Relaxed surfaces of Sn4TeSe3 (Pm)

Miller indices refer to the conventional cell with roughly a = 4.7 Å, b = 4.3 Å, c = 12.0 Å, beta = 90.5°. A slab's termination, or an adsorbate's site, needn't be the most stable one. Unless it was free, the lattice is the bulk crystal's, which may come from another functional.

A (001) slab (3 Se, 4 Sn and 1 Te atoms), relaxed in r2SCAN+rVV10 with the first 4 atoms held:
8
Lattice="4.1913 0 0 0 4.6743 0 0 0 23.0597" pbc="T T F"
Se 2.096 2.829 9.878
Sn 0 4.606 10.3
Sn 2.096 1.107 12.901
Se 0 2.912 13.21
Sn 2.096 2.575 7.175
Te 0 0.502 7.384
Se 2.096 0.582 15.592
Sn 0 3.437 15.873

A (001) slab (3 Se, 4 Sn and 1 Te atoms), relaxed in r2SCAN+rVV10 with the first 4 atoms held:
8
Lattice="4.1913 0 0 0 4.6743 0 0 0 23.3385" pbc="T T F"
Se 2.096 0.616 9.83
Sn 0 3.487 10.159
Sn 2.096 2.557 13.038
Te 0 0.508 13.276
Sn 2.096 1.126 7.176
Se 0 2.95 7.482
Se 2.096 2.841 15.767
Sn 0 4.643 16.136
